Relaxed structures from a DFT study of Ag at the coincidence interface of Cu(111) with Ta-terminated WC-type TaN(0001)

They can include metastable forms and reference structures, such as a clean host or a free molecule. Learned potentials proposed many of the starting structures, and made any amorphous part.

A periodic cell (AgCu83N27Ta36), relaxed in r2SCAN with the first 30 atoms held:
147
Lattice="7.5849 4.3791 0 -7.5849 4.3791 0 0 0 25.7241" pbc="T T T"
N 2.486 1.462 21.23
N -0.05 2.927 21.23
N 5.007 2.927 21.23
N -2.579 4.377 21.23
N 2.478 4.377 21.23
N 7.535 4.377 21.23
N -0.042 5.841 21.23
N 5.015 5.841 21.23
N 2.478 7.306 21.23
Ta -0.865 1.463 22.699
Ta -3.431 2.9 22.699
Ta 1.626 2.899 22.699
Ta -5.96 4.403 22.699
Ta -0.904 4.404 22.699
Ta 4.153 4.404 22.699
Ta -3.393 5.842 22.699
Ta 1.664 5.842 22.699
Ta -0.902 7.279 22.699
Cu -1.906 1.466 25.014
Cu 0.795 1.462 24.975
Cu -5.442 3.501 25.014
Cu -0.385 3.5 25.014
Cu 4.672 3.501 25.014
Cu -2.908 3.8 25.014
Cu 2.149 3.8 25.014
Cu -4.434 5.844 25.014
Cu -1.733 5.841 24.975
Cu 0.622 5.845 25.014
Cu 3.324 5.841 24.975
Cu -0.38 8.179 25.014
Cu -0.491 0.776 1.358
Cu -4.229 2.919 1.362
Cu -1.742 2.927 1.354
Cu 0.828 2.921 1.359
Cu 3.316 2.927 1.352
Cu -5.559 5.084 1.359
Cu -0.503 5.085 1.361
Cu 4.555 5.085 1.362
Cu -3.021 5.155 1.358
Cu 2.036 5.154 1.359
Cu -1.699 7.3 1.361
Cu 0.787 7.305 1.355
Cu -3.008 2.193 3.425
Cu -0.481 2.208 3.416
Cu 2.049 2.194 3.416
Cu -6.813 4.387 3.418
Cu -4.278 4.389 3.414
Cu -1.762 4.391 3.42
Cu 0.778 4.391 3.413
Cu 3.301 4.389 3.418
Cu 5.84 4.392 3.416
Cu -3.008 6.588 3.416
Cu -0.479 6.572 3.425
Cu 2.048 6.582 3.421
Cu -1.747 1.478 5.482
Cu 0.775 1.473 5.47
Cu -5.547 3.656 5.472
Cu -3.026 3.663 5.483
Cu -0.501 3.672 5.468
Cu 2.037 3.664 5.471
Cu 4.576 3.672 5.47
Cu 0.777 5.848 5.483
Cu 3.304 5.849 5.485
Cu -4.278 5.854 5.469
Cu -1.757 5.856 5.481
Cu -0.486 8.042 5.482
Cu -0.486 0.745 7.545
Cu -4.295 2.929 7.547
Cu -1.769 2.944 7.544
Cu 0.732 2.957 7.498
Cu 3.326 2.955 7.505
Cu -5.546 5.106 7.504
Cu -3.027 5.123 7.546
Cu -0.502 5.139 7.54
Cu 4.576 5.139 7.543
Cu -1.756 7.323 7.54
Cu 0.771 7.305 7.544
Cu 2.037 5.113 7.551
Cu -3.05 2.243 9.621
Cu -0.576 2.168 9.615
Ag 2 2.254 9.637
Cu -6.813 4.358 9.607
Cu -4.274 4.367 9.628
Cu -1.733 4.404 9.616
Cu 5.815 4.396 9.618
Cu 0.728 4.467 9.627
Cu 3.354 4.46 9.626
Cu -2.991 6.548 9.607
Cu -0.526 6.618 9.618
Cu 2.017 6.558 9.616
Cu -1.939 1.469 11.717
Cu -5.501 3.534 11.681
Cu -0.407 3.52 11.682
Cu 4.609 3.514 11.681
Cu -2.946 3.817 11.705
Cu -1.779 5.859 11.746
Cu 0.574 5.881 11.725
Cu 3.301 5.907 11.746
Cu -0.462 8.186 11.689
Cu 0.721 1.45 11.791
Cu 2.102 3.896 11.753
Cu -4.477 5.835 11.787
Ta -0.866 1.46 14.027
Ta -3.425 2.899 14.023
Ta 1.633 2.892 14.024
Ta -5.952 4.403 14.023
Ta -0.894 4.405 14.015
Ta 4.159 4.405 14.015
Ta -3.381 5.839 14.037
Ta 1.667 5.837 14.023
Ta -0.895 7.278 14.02
N 2.492 1.46 15.493
N -0.045 2.926 15.489
N 5.012 2.927 15.492
N -2.572 4.375 15.493
N 2.483 4.375 15.488
N 7.539 4.376 15.49
N -0.037 5.84 15.489
N 5.017 5.841 15.491
N 2.483 7.304 15.491
Ta -0.887 1.461 16.915
Ta -3.414 2.921 16.914
Ta 1.642 2.921 16.914
Ta -5.943 4.38 16.914
Ta -0.885 4.38 16.913
Ta 4.17 4.38 16.913
Ta -3.414 5.84 16.917
Ta 1.642 5.84 16.913
Ta -0.886 7.301 16.913
N 2.484 1.461 18.361
N -0.045 2.922 18.36
N 5.012 2.922 18.361
N -2.573 4.38 18.361
N 2.483 4.38 18.36
N 7.54 4.38 18.361
N -0.044 5.841 18.36
N 5.012 5.84 18.361
N 2.483 7.301 18.36
Ta -0.889 1.462 19.807
Ta -3.417 2.921 19.807
Ta 1.64 2.922 19.807
Ta -5.945 4.381 19.808
Ta -0.888 4.381 19.807
Ta 4.168 4.381 19.807
Ta -3.417 5.841 19.808
Ta 1.639 5.841 19.807
Ta -0.888 7.301 19.807

A periodic cell (AgCu83N27Ta36), relaxed in r2SCAN with the first 30 atoms held:
147
Lattice="7.5849 4.3791 0 -7.5849 4.3791 0 0 0 25.7241" pbc="T T T"
N 2.486 1.462 21.23
N -0.05 2.927 21.23
N 5.007 2.927 21.23
N -2.579 4.377 21.23
N 2.478 4.377 21.23
N 7.535 4.377 21.23
N -0.042 5.841 21.23
N 5.015 5.841 21.23
N 2.478 7.306 21.23
Ta -0.865 1.463 22.699
Ta -3.431 2.9 22.699
Ta 1.626 2.899 22.699
Ta -5.96 4.403 22.699
Ta -0.904 4.404 22.699
Ta 4.153 4.404 22.699
Ta -3.393 5.842 22.699
Ta 1.664 5.842 22.699
Ta -0.902 7.279 22.699
Cu -1.906 1.466 25.014
Cu 0.795 1.462 24.975
Cu -5.442 3.501 25.014
Cu -0.385 3.5 25.014
Cu 4.672 3.501 25.014
Cu -2.908 3.8 25.014
Cu 2.149 3.8 25.014
Cu -4.434 5.844 25.014
Cu -1.733 5.841 24.975
Cu 0.622 5.845 25.014
Cu 3.324 5.841 24.975
Cu -0.38 8.179 25.014
Cu -0.484 0.771 1.361
Cu -4.22 2.915 1.358
Cu -1.733 2.922 1.353
Cu 0.836 2.916 1.361
Cu 3.324 2.921 1.353
Cu -5.55 5.079 1.359
Cu -3.011 5.15 1.358
Cu -0.492 5.079 1.362
Cu 2.045 5.149 1.361
Cu 4.563 5.078 1.362
Cu -1.69 7.295 1.36
Cu 0.797 7.301 1.353
Cu -2.993 2.182 3.417
Cu -0.468 2.201 3.42
Cu 2.064 2.184 3.418
Cu -6.798 4.381 3.418
Cu -4.261 4.381 3.411
Cu -1.74 4.38 3.418
Cu 0.796 4.381 3.421
Cu 3.315 4.375 3.421
Cu 5.853 4.381 3.42
Cu -2.991 6.577 3.417
Cu -0.459 6.565 3.42
Cu 2.065 6.576 3.418
Cu -1.733 1.464 5.481
Cu 0.789 1.467 5.47
Cu -2.995 3.648 5.471
Cu 2.059 3.644 5.486
Cu 4.59 3.647 5.482
Cu -5.525 3.653 5.47
Cu -0.471 3.656 5.485
Cu -4.255 5.842 5.47
Cu -1.72 5.844 5.47
Cu 0.806 5.842 5.484
Cu 3.326 5.829 5.47
Cu -0.463 8.031 5.482
Cu -0.472 0.734 7.537
Cu -4.263 2.889 7.503
Cu 0.784 2.926 7.546
Cu -5.544 5.132 7.502
Cu -2.963 5.121 7.503
Cu -0.451 5.122 7.545
Cu 2.067 5.094 7.546
Cu 4.595 5.103 7.537
Cu -1.723 7.306 7.538
Cu -1.735 2.928 7.553
Cu 3.326 2.913 7.553
Cu 0.808 7.303 7.553
Cu -2.987 2.161 9.606
Cu -0.479 2.159 9.617
Cu 2.015 2.261 9.631
Cu -6.814 4.389 9.604
Ag -4.257 4.38 9.644
Cu -1.643 4.387 9.63
Cu 0.8 4.379 9.626
Cu 3.362 4.384 9.616
Cu 5.856 4.379 9.617
Cu 2.026 6.492 9.632
Cu -2.972 6.59 9.607
Cu -0.485 6.597 9.616
Cu -1.878 1.45 11.696
Cu 0.791 1.434 11.737
Cu -0.348 3.49 11.713
Cu 4.676 3.524 11.7
Cu 2.149 3.828 11.711
Cu 0.603 5.818 11.709
Cu 3.356 5.847 11.737
Cu -1.749 5.861 11.737
Cu -0.393 8.161 11.697
Cu -5.465 3.461 11.764
Cu -2.852 3.79 11.761
Cu -4.449 5.886 11.761
Ta -0.866 1.463 14.02
Ta -3.437 2.896 14.033
Ta 1.625 2.9 14.019
Ta -5.961 4.41 14.033
Ta -0.903 4.403 14.019
Ta 4.153 4.401 14.021
Ta -3.386 5.838 14.033
Ta 1.663 5.841 14.018
Ta -0.901 7.279 14.02
N 2.488 1.464 15.494
N -0.051 2.927 15.488
N 5.007 2.927 15.492
N -2.578 4.375 15.494
N 2.477 4.376 15.488
N 7.534 4.378 15.492
N -0.041 5.841 15.488
N 5.013 5.84 15.492
N 2.475 7.306 15.494
Ta -0.891 1.462 16.914
Ta -3.419 2.922 16.917
Ta 1.638 2.922 16.913
Ta -5.947 4.381 16.917
Ta -0.89 4.381 16.913
Ta 4.167 4.381 16.914
Ta -3.419 5.841 16.917
Ta 1.637 5.841 16.913
Ta -0.89 7.301 16.914
N 2.481 1.463 18.362
N -0.048 2.922 18.36
N 5.009 2.922 18.361
N -2.576 4.381 18.362
N 2.48 4.381 18.36
N 7.537 4.381 18.361
N -0.047 5.841 18.36
N 5.01 5.841 18.361
N 2.48 7.301 18.362
Ta -0.891 1.462 19.807
Ta -3.418 2.922 19.808
Ta 1.638 2.922 19.807
Ta -5.947 4.381 19.808
Ta -0.89 4.381 19.807
Ta 4.167 4.381 19.807
Ta -3.419 5.841 19.808
Ta 1.638 5.841 19.807
Ta -0.89 7.301 19.807

A periodic cell (AgCu83N27Ta36), relaxed in r2SCAN with the first 30 atoms held:
147
Lattice="7.5849 4.3791 0 -7.5849 4.3791 0 0 0 25.7241" pbc="T T T"
N 2.486 1.462 21.23
N -0.05 2.927 21.23
N 5.007 2.927 21.23
N -2.579 4.377 21.23
N 2.478 4.377 21.23
N 7.535 4.377 21.23
N -0.042 5.841 21.23
N 5.015 5.841 21.23
N 2.478 7.306 21.23
Ta -0.865 1.463 22.699
Ta -3.431 2.9 22.699
Ta 1.626 2.899 22.699
Ta -5.96 4.403 22.699
Ta -0.904 4.404 22.699
Ta 4.153 4.404 22.699
Ta -3.393 5.842 22.699
Ta 1.664 5.842 22.699
Ta -0.902 7.279 22.699
Cu -1.906 1.466 25.014
Cu 0.795 1.462 24.975
Cu -5.442 3.501 25.014
Cu -0.385 3.5 25.014
Cu 4.672 3.501 25.014
Cu -2.908 3.8 25.014
Cu 2.149 3.8 25.014
Cu -4.434 5.844 25.014
Cu -1.733 5.841 24.975
Cu 0.622 5.845 25.014
Cu 3.324 5.841 24.975
Cu -0.38 8.179 25.014
Cu -0.483 0.766 1.36
Cu -4.22 2.91 1.359
Cu -1.732 2.917 1.353
Cu 0.837 2.911 1.358
Cu 3.324 2.917 1.351
Cu -5.551 5.073 1.36
Cu -3.012 5.144 1.361
Cu -0.495 5.075 1.36
Cu 2.045 5.146 1.359
Cu 4.564 5.074 1.36
Cu -1.692 7.289 1.359
Cu 0.795 7.296 1.354
Cu -2.991 2.176 3.419
Cu -0.463 2.191 3.416
Cu 2.065 2.175 3.416
Cu -6.799 4.369 3.422
Cu -4.263 4.37 3.417
Cu -1.743 4.371 3.42
Cu 0.795 4.374 3.413
Cu 3.315 4.371 3.416
Cu 5.853 4.372 3.415
Cu -2.994 6.569 3.417
Cu -0.466 6.555 3.421
Cu 2.063 6.568 3.418
Cu 0.798 1.447 5.473
Cu -1.722 1.452 5.471
Cu -5.528 3.635 5.481
Cu -2.999 3.636 5.483
Cu -0.469 3.643 5.473
Cu 2.059 3.637 5.47
Cu 4.589 3.641 5.471
Cu -4.259 5.825 5.473
Cu -1.738 5.828 5.478
Cu 0.797 5.83 5.475
Cu 3.326 5.828 5.472
Cu -0.47 8.014 5.485
Cu -0.456 0.709 7.539
Cu -4.267 2.898 7.542
Cu -1.725 2.91 7.54
Cu 0.791 2.905 7.524
Cu 3.327 2.902 7.524
Cu -5.519 5.091 7.529
Cu -2.999 5.089 7.544
Cu -0.473 5.108 7.527
Cu 2.063 5.091 7.524
Cu 4.612 5.108 7.513
Cu -1.743 7.285 7.544
Cu 0.795 7.279 7.554
Cu 3.404 4.388 9.526
Cu -0.469 2.139 9.6
Cu -3.004 2.2 9.594
Cu 2.04 2.176 9.564
Cu -4.265 4.344 9.604
Cu -6.747 4.362 9.606
Cu -1.71 4.373 9.597
Cu 0.76 4.372 9.562
Cu 5.868 4.361 9.605
Cu -3.02 6.521 9.619
Cu 2.047 6.501 9.621
Cu -0.504 6.581 9.614
Cu -1.86 1.419 11.671
Cu 0.791 1.441 11.736
Cu -5.469 3.487 11.694
Cu -0.446 3.48 11.683
Cu 4.762 3.478 11.717
Cu -2.926 3.746 11.673
Ag 2.169 3.797 11.661
Cu -4.415 5.744 11.679
Cu -1.761 5.78 11.735
Cu 0.575 5.856 11.711
Cu 3.397 5.917 11.743
Cu -0.368 8.16 11.687
Ta -0.869 1.463 14.015
Ta -3.43 2.907 14.02
Ta -5.959 4.403 14.018
Ta -0.9 4.405 14.019
Ta 4.155 4.406 14.027
Ta -3.396 5.847 14.017
Ta 1.665 5.845 14.024
Ta -0.905 7.279 14.012
Ta 1.613 2.884 14.061
N 2.485 1.462 15.498
N -0.053 2.926 15.498
N 5.005 2.929 15.488
N -2.578 4.382 15.489
N 2.477 4.377 15.497
N 7.533 4.377 15.485
N -0.042 5.843 15.487
N 5.013 5.843 15.489
N 2.478 7.308 15.489
Ta -0.892 1.462 16.913
Ta -3.418 2.924 16.913
Ta 1.638 2.923 16.923
Ta -5.948 4.381 16.914
Ta -0.891 4.383 16.914
Ta 4.166 4.382 16.915
Ta -3.419 5.842 16.914
Ta 1.637 5.842 16.914
Ta -0.89 7.302 16.911
N 2.482 1.461 18.363
N -0.05 2.923 18.362
N 5.009 2.923 18.36
N -2.576 4.382 18.36
N 2.481 4.383 18.363
N 7.536 4.381 18.359
N -0.048 5.842 18.36
N 5.009 5.842 18.36
N 2.48 7.302 18.36
Ta -0.891 1.462 19.807
Ta -3.418 2.922 19.807
Ta 1.638 2.922 19.809
Ta -5.947 4.381 19.807
Ta -0.89 4.381 19.808
Ta 4.167 4.381 19.808
Ta -3.419 5.841 19.808
Ta 1.637 5.842 19.808
Ta -0.89 7.301 19.806

A periodic cell (AgCu83N27Ta36), relaxed in r2SCAN with the first 30 atoms held:
147
Lattice="7.5849 4.3791 0 -7.5849 4.3791 0 0 0 25.7241" pbc="T T T"
N 2.486 1.462 21.23
N -0.05 2.927 21.23
N 5.007 2.927 21.23
N -2.579 4.377 21.23
N 2.478 4.377 21.23
N 7.535 4.377 21.23
N -0.042 5.841 21.23
N 5.015 5.841 21.23
N 2.478 7.306 21.23
Ta -0.865 1.463 22.699
Ta -3.431 2.9 22.699
Ta 1.626 2.899 22.699
Ta -5.96 4.403 22.699
Ta -0.904 4.404 22.699
Ta 4.153 4.404 22.699
Ta -3.393 5.842 22.699
Ta 1.664 5.842 22.699
Ta -0.902 7.279 22.699
Cu -1.906 1.466 25.014
Cu 0.795 1.462 24.975
Cu -5.442 3.501 25.014
Cu -0.385 3.5 25.014
Cu 4.672 3.501 25.014
Cu -2.908 3.8 25.014
Cu 2.149 3.8 25.014
Cu -4.434 5.844 25.014
Cu -1.733 5.841 24.975
Cu 0.622 5.845 25.014
Cu 3.324 5.841 24.975
Cu -0.38 8.179 25.014
Cu -0.481 0.772 1.357
Cu -4.218 2.916 1.358
Cu -1.731 2.923 1.352
Cu 0.84 2.916 1.357
Cu 3.328 2.924 1.352
Cu -5.548 5.08 1.358
Cu -0.492 5.079 1.359
Cu 4.566 5.08 1.36
Cu -3.009 5.152 1.358
Cu 2.048 5.151 1.358
Cu -1.688 7.296 1.358
Cu 0.799 7.301 1.352
Cu -2.989 2.187 3.418
Cu -0.461 2.201 3.413
Cu 2.07 2.187 3.413
Cu -6.793 4.38 3.414
Cu -4.257 4.384 3.411
Cu -1.739 4.382 3.418
Cu 0.8 4.381 3.411
Cu 3.321 4.382 3.419
Cu 5.858 4.384 3.411
Cu -2.986 6.581 3.417
Cu -0.458 6.563 3.417
Cu 2.069 6.578 3.418
Cu -1.724 1.466 5.47
Cu 0.804 1.463 5.463
Cu -5.518 3.653 5.47
Cu -2.997 3.654 5.475
Cu -0.465 3.655 5.469
Cu 2.068 3.653 5.471
Cu 4.601 3.66 5.474
Cu -4.248 5.847 5.468
Cu -1.724 5.842 5.478
Cu 0.807 5.836 5.474
Cu 3.332 5.842 5.482
Cu -0.46 8.027 5.469
Cu -0.456 0.727 7.513
Cu -4.262 2.924 7.544
Cu -1.737 2.932 7.524
Cu 0.799 2.927 7.513
Cu 3.349 2.935 7.523
Cu -5.506 5.118 7.512
Cu -2.988 5.113 7.536
Cu -0.454 5.112 7.535
Cu 2.077 5.103 7.544
Cu 4.607 5.124 7.544
Cu -1.721 7.306 7.535
Cu 0.809 7.287 7.523
Cu -0.496 2.184 9.536
Cu 2.083 2.234 9.533
Cu -6.747 4.354 9.534
Cu -3.014 2.227 9.613
Cu -4.258 4.384 9.608
Cu -1.702 4.397 9.593
Cu 0.814 4.372 9.608
Cu 3.38 4.392 9.614
Cu 5.873 4.391 9.609
Cu 2.059 6.532 9.614
Cu -2.98 6.552 9.592
Cu -0.476 6.582 9.591
Cu -4.312 5.863 11.641
Cu -0.398 8.078 11.65
Cu -1.909 1.458 11.702
Ag 0.81 1.464 11.67
Cu -5.407 3.495 11.709
Cu 4.699 3.524 11.692
Cu -0.434 3.587 11.651
Cu -2.912 3.797 11.692
Cu 2.169 3.818 11.71
Cu -1.718 5.843 11.736
Cu 0.652 5.827 11.684
Cu 3.337 5.844 11.736
Ta -0.874 1.461 14.04
Ta -3.431 2.9 14.018
Ta 1.628 2.909 14.042
Ta -5.956 4.395 14.042
Ta -0.902 4.401 14.019
Ta 4.152 4.402 14.018
Ta -3.397 5.84 14.016
Ta 1.663 5.841 14.017
Ta -0.903 7.283 14.018
N 2.486 1.462 15.497
N -0.052 2.928 15.498
N 5.005 2.926 15.488
N -2.579 4.377 15.488
N 2.477 4.378 15.493
N 7.533 4.376 15.498
N -0.043 5.842 15.488
N 5.013 5.841 15.493
N 2.478 7.305 15.493
Ta -0.891 1.462 16.919
Ta -3.419 2.922 16.914
Ta 1.638 2.922 16.919
Ta -5.947 4.381 16.919
Ta -0.891 4.382 16.914
Ta 4.166 4.381 16.914
Ta -3.419 5.841 16.913
Ta 1.637 5.841 16.914
Ta -0.891 7.301 16.914
N 2.482 1.462 18.363
N -0.049 2.923 18.363
N 5.008 2.922 18.36
N -2.576 4.381 18.36
N 2.48 4.382 18.362
N 7.536 4.38 18.363
N -0.047 5.841 18.36
N 5.009 5.841 18.362
N 2.481 7.301 18.362
Ta -0.891 1.462 19.809
Ta -3.418 2.922 19.808
Ta 1.638 2.922 19.809
Ta -5.947 4.381 19.809
Ta -0.89 4.381 19.808
Ta 4.167 4.381 19.808
Ta -3.419 5.841 19.808
Ta 1.638 5.841 19.808
Ta -0.89 7.301 19.808

A periodic cell (AgCu84N27Ta36), relaxed in r2SCAN with the first 30 atoms held:
148
Lattice="7.5849 4.3791 0 -7.5849 4.3791 0 0 0 25.7241" pbc="T T T"
N 2.486 1.462 21.23
N -0.05 2.927 21.23
N 5.007 2.927 21.23
N -2.579 4.377 21.23
N 2.478 4.377 21.23
N 7.535 4.377 21.23
N -0.042 5.841 21.23
N 5.015 5.841 21.23
N 2.478 7.306 21.23
Ta -0.865 1.463 22.699
Ta -3.431 2.9 22.699
Ta 1.626 2.899 22.699
Ta -5.96 4.403 22.699
Ta -0.904 4.404 22.699
Ta 4.153 4.404 22.699
Ta -3.393 5.842 22.699
Ta 1.664 5.842 22.699
Ta -0.902 7.279 22.699
Cu -1.906 1.466 25.014
Cu 0.795 1.462 24.975
Cu -5.442 3.501 25.014
Cu -0.385 3.5 25.014
Cu 4.672 3.501 25.014
Cu -2.908 3.8 25.014
Cu 2.149 3.8 25.014
Cu -4.434 5.844 25.014
Cu -1.733 5.841 24.975
Cu 0.622 5.845 25.014
Cu 3.324 5.841 24.975
Cu -0.38 8.179 25.014
Cu -0.495 0.782 1.345
Cu -4.229 2.924 1.345
Cu -1.743 2.931 1.338
Cu 0.827 2.928 1.347
Cu 3.313 2.931 1.335
Cu -5.565 5.088 1.347
Cu -0.505 5.089 1.346
Cu 4.553 5.085 1.347
Cu -3.025 5.16 1.343
Cu 2.035 5.161 1.346
Cu -1.699 7.304 1.349
Cu 0.786 7.311 1.342
Cu -3.01 2.199 3.388
Cu -0.486 2.219 3.39
Cu 2.041 2.205 3.389
Cu -6.822 4.398 3.399
Cu -4.287 4.399 3.384
Cu -1.763 4.399 3.387
Cu 0.777 4.405 3.391
Cu 3.299 4.392 3.391
Cu 5.836 4.395 3.395
Cu -3.014 6.594 3.388
Cu -0.478 6.582 3.4
Cu 2.046 6.597 3.396
Cu -1.757 1.483 5.434
Cu 0.76 1.493 5.434
Cu -5.563 3.681 5.447
Cu -3.032 3.676 5.419
Cu -0.497 3.687 5.43
Cu 2.034 3.682 5.439
Cu 4.566 3.666 5.443
Cu -4.3 5.871 5.426
Cu -1.757 5.869 5.43
Cu 3.302 5.855 5.428
Cu 0.781 5.875 5.456
Cu -0.494 8.048 5.464
Cu -4.307 2.924 7.448
Cu -1.773 2.96 7.449
Cu -3.045 5.164 7.437
Cu -0.495 0.761 7.49
Cu 0.767 2.974 7.47
Cu 3.288 2.956 7.496
Cu 4.559 5.118 7.475
Cu -5.58 5.16 7.483
Cu -0.5 5.17 7.477
Cu 2.039 5.15 7.509
Cu -1.767 7.324 7.521
Cu 0.765 7.336 7.556
Cu -4.286 4.348 9.396
Cu -1.824 4.463 9.437
Cu -3.039 2.182 9.464
Cu -0.487 2.263 9.467
Cu 5.839 4.443 9.535
Cu 0.723 4.458 9.508
Cu 2.017 2.276 9.562
Cu -6.784 4.449 9.604
Cu 3.278 4.402 9.581
Cu -3.076 6.628 9.591
Cu 2.006 6.563 9.633
Cu -0.56 6.655 9.633
Cu -0.689 3.881 11.449
Cu -1.566 1.595 11.527
Cu -3.019 3.467 11.502
Cu 0.757 2.171 11.727
Ag -4.85 5.132 11.672
Cu 3.787 5.502 11.707
Cu -2.269 5.68 11.704
Cu 3.342 3.061 11.766
Cu 5.549 3.625 11.791
Cu 1.615 4.535 11.772
Cu -0.002 6.197 11.913
Cu 0.191 8.619 11.923
Cu 2.177 7.152 11.951
Ta -0.866 1.447 14.007
Ta -3.43 2.906 14.002
Ta 1.658 2.909 14.041
Ta -0.882 4.392 13.983
Ta 4.169 4.38 14.04
Ta -3.405 5.848 14.048
Ta -5.943 4.367 14.09
Ta 1.639 5.829 14.076
Ta -0.884 7.304 14.07
N 2.49 1.461 15.516
N -0.041 2.918 15.483
N 5.011 2.92 15.511
N -2.57 4.378 15.483
N 2.489 4.373 15.512
N 7.541 4.378 15.514
N -0.045 5.834 15.506
N 5.015 5.839 15.489
N 2.488 7.295 15.514
Ta -0.887 1.462 16.916
Ta -3.411 2.919 16.915
Ta 1.641 2.919 16.925
Ta -5.942 4.379 16.938
Ta -0.887 4.375 16.91
Ta 4.172 4.38 16.925
Ta -3.413 5.836 16.926
Ta 1.642 5.836 16.934
Ta -0.887 7.297 16.934
N 2.485 1.461 18.372
N -0.047 2.921 18.363
N 5.011 2.919 18.371
N -2.571 4.377 18.363
N 2.484 4.378 18.371
N 7.538 4.381 18.371
N -0.046 5.836 18.369
N 5.013 5.841 18.364
N 2.487 7.298 18.371
Ta -0.889 1.461 19.81
Ta -3.416 2.921 19.81
Ta 1.64 2.921 19.812
Ta -5.945 4.38 19.815
Ta -0.889 4.379 19.809
Ta 4.169 4.38 19.812
Ta -3.417 5.839 19.812
Ta 1.639 5.84 19.814
Ta -0.888 7.3 19.814

A periodic cell (AgCu84N27Ta36), relaxed in r2SCAN with the first 30 atoms held:
148
Lattice="7.5849 4.3791 0 -7.5849 4.3791 0 0 0 25.7241" pbc="T T T"
N 2.486 1.462 21.23
N -0.05 2.927 21.23
N 5.007 2.927 21.23
N -2.579 4.377 21.23
N 2.478 4.377 21.23
N 7.535 4.377 21.23
N -0.042 5.841 21.23
N 5.015 5.841 21.23
N 2.478 7.306 21.23
Ta -0.865 1.463 22.699
Ta -3.431 2.9 22.699
Ta 1.626 2.899 22.699
Ta -5.96 4.403 22.699
Ta -0.904 4.404 22.699
Ta 4.153 4.404 22.699
Ta -3.393 5.842 22.699
Ta 1.664 5.842 22.699
Ta -0.902 7.279 22.699
Cu -1.906 1.466 25.014
Cu 0.795 1.462 24.975
Cu -5.442 3.501 25.014
Cu -0.385 3.5 25.014
Cu 4.672 3.501 25.014
Cu -2.908 3.8 25.014
Cu 2.149 3.8 25.014
Cu -4.434 5.844 25.014
Cu -1.733 5.841 24.975
Cu 0.622 5.845 25.014
Cu 3.324 5.841 24.975
Cu -0.38 8.179 25.014
Cu -0.482 0.774 1.345
Cu -4.215 2.915 1.345
Cu -1.73 2.923 1.341
Cu 0.84 2.915 1.344
Cu 3.327 2.922 1.338
Cu -5.546 5.077 1.345
Cu -0.493 5.078 1.346
Cu 4.563 5.08 1.345
Cu -3.008 5.153 1.345
Cu 2.044 5.151 1.344
Cu -1.688 7.298 1.344
Cu 0.798 7.302 1.334
Cu -2.987 2.185 3.397
Cu -0.46 2.202 3.397
Cu 2.07 2.183 3.388
Cu -6.791 4.381 3.386
Cu -4.251 4.38 3.386
Cu -1.738 4.38 3.398
Cu 0.795 4.379 3.386
Cu 3.316 4.381 3.389
Cu 5.856 4.39 3.386
Cu -2.986 6.583 3.388
Cu -0.46 6.568 3.386
Cu 2.066 6.578 3.385
Cu 0.807 1.461 5.432
Cu -5.51 3.649 5.426
Cu 2.058 3.648 5.429
Cu 4.595 3.664 5.428
Cu -4.243 5.84 5.426
Cu -1.724 5.847 5.431
Cu 0.796 5.841 5.425
Cu 3.328 5.841 5.432
Cu -0.46 8.042 5.425
Cu -1.723 1.473 5.451
Cu -2.984 3.648 5.452
Cu -0.469 3.652 5.452
Cu 3.335 2.926 7.449
Cu -0.458 0.747 7.49
Cu -4.24 2.919 7.49
Cu 0.791 2.913 7.487
Cu -5.502 5.1 7.456
Cu -2.967 5.109 7.484
Cu -0.466 5.109 7.491
Cu 2.052 5.112 7.458
Cu 4.595 5.135 7.487
Cu -1.713 7.323 7.456
Cu 0.807 7.305 7.458
Cu -1.722 2.926 7.552
Cu 2.076 2.157 9.463
Cu -6.78 4.386 9.498
Cu -4.221 4.402 9.518
Cu 0.811 4.354 9.524
Cu 3.303 4.4 9.466
Cu 5.837 4.4 9.522
Cu -2.952 6.598 9.46
Cu -0.456 6.571 9.495
Cu 2.077 6.576 9.499
Cu -0.466 2.145 9.623
Cu -3.022 2.232 9.625
Cu -1.669 4.401 9.622
Cu 2.048 3.435 11.51
Cu 4.431 3.782 11.511
Cu -4.046 5.926 11.501
Ag 0.802 7.297 11.65
Cu 1.291 1.115 11.682
Cu 2.792 5.6 11.684
Cu -1.66 6.423 11.677
Cu -4.491 3.588 11.79
Cu 6.673 4.578 11.795
Cu 0.234 4.977 11.797
Cu -2.553 1.796 11.931
Cu -0.336 2.761 11.929
Cu -2.284 4.195 11.925
Ta 1.619 2.91 13.998
Ta -5.951 4.384 14.044
Ta 4.164 4.403 13.999
Ta -3.399 5.83 13.996
Ta 1.642 5.84 14.045
Ta -0.893 7.296 14.042
Ta -0.896 1.458 14.082
Ta -3.42 2.928 14.08
Ta -0.885 4.377 14.081
N 2.481 1.461 15.486
N -0.045 2.921 15.515
N 5.008 2.923 15.486
N -2.578 4.385 15.514
N 2.479 4.38 15.486
N 7.537 4.377 15.513
N -0.045 5.844 15.513
N 5.005 5.838 15.514
N 2.476 7.302 15.513
Ta -0.89 1.46 16.936
Ta -3.42 2.921 16.936
Ta 1.641 2.921 16.915
Ta -5.946 4.382 16.926
Ta -0.89 4.382 16.936
Ta 4.164 4.378 16.915
Ta -3.42 5.844 16.915
Ta 1.638 5.84 16.926
Ta -0.892 7.301 16.925
N 2.482 1.463 18.364
N -0.044 2.922 18.371
N 5.007 2.922 18.364
N -2.578 4.384 18.371
N 2.481 4.379 18.364
N 7.538 4.38 18.372
N -0.047 5.842 18.372
N 5.008 5.838 18.371
N 2.479 7.301 18.372
Ta -0.89 1.462 19.815
Ta -3.418 2.922 19.814
Ta 1.639 2.922 19.81
Ta -5.946 4.381 19.812
Ta -0.89 4.381 19.815
Ta 4.166 4.38 19.81
Ta -3.419 5.842 19.81
Ta 1.638 5.84 19.812
Ta -0.89 7.301 19.812
